Tetragonal Ca7PbO4Po4 from first principles

Ca7PbO4Po4 was derived from Sr2OPo (P4/nmm; itself a constructed crystal) by replacing Sr by Pb, then replacing 87.5% of the Pb by Ca in an ordered pattern.

How was it computed?
VASP relaxed the cell in HSE06, with PBE PAW potentials (O, Ca_sv, Pb_d, Po_d), a 520 eV cutoff, Gaussian smearing of 0.02 eV, 25% exact exchange screened at 0.2 1/Å, and energies, forces and stresses corrected to twice the k-points along each axis by r2SCAN's change. A copy was also relaxed with r2SCAN (VASP).

Computing times, on virtual CPUs of a shared Intel Xeon server
Method | k-points | One run
HSE06 (VASP) | 2×2×2 | 5.9 min on 16 CPUs
r2SCAN (VASP) | 4×4×4 | 4 min on 8 CPUs
One run is the wall time to compute the 16-atom cell from scratch, at fixed geometry with those k-points, plus any analysis of its bands, orbitals and charges, which differs between methods. Semilocal runs correct the energies, forces and stresses of HSE06 (VASP) for a coarse k-mesh, and a single run's time leaves them out.

Spin-orbit coupling is left out of the properties listed below, though the crystal holds Pb. Spin-orbit coupling splits the 6p bands of Po by 2 eV or more, so the gaps, masses and densities of states of a method without it are rough. The HSE06 k-mesh is coarse, which can put its gap about 0.1 eV off.

Where are the atoms?
The crystal is tetragonal (I-42m). Its primitive cell in fractional coordinates:
a, b, c = 6.538, 6.538, 10.31 Å; α, β, γ = 108.49°, 108.49°, 90°
O 0.8023 0.7773 0.0796
O 0.2773 0.3023 0.0796
O 0.7227 0.2227 0.9204
O 0.1977 0.6977 0.9204
Ca 0 0 0
Ca 0.5 0.5 0
Ca 0 0.5 0
Ca 0.914 0.9063 0.3203
Ca 0.4063 0.414 0.3203
Ca 0.5937 0.0937 0.6797
Ca 0.086 0.586 0.6797
Pb 0.5 0 0
Po 0.0962 0.0877 0.684
Po 0.5877 0.5962 0.684
Po 0.4123 0.9123 0.316
Po 0.9038 0.4038 0.316

What does the calculation predict?
Property | HSE06 | r2SCAN
Band gap (eV) | 2.46 | 2.16
Formation energy (eV/atom) | −2.039 | −2.170
Volume per atom (Å³) | 24.62 | 24.65

In HSE06 the gap is direct in this ordered cell; the valence edge is mainly Po p; the conduction edge is mainly Ca d and Pb p.

What is known of its stability?
At 0 K, the machine-learned potential PET-MAD-S 1.6 finds no imaginary vibration in a supercell of 64 atoms. Its HSE06 energy of mixing from Pb2OPo and Ca2OPo in the P4/nmm structure is +32 meV/atom.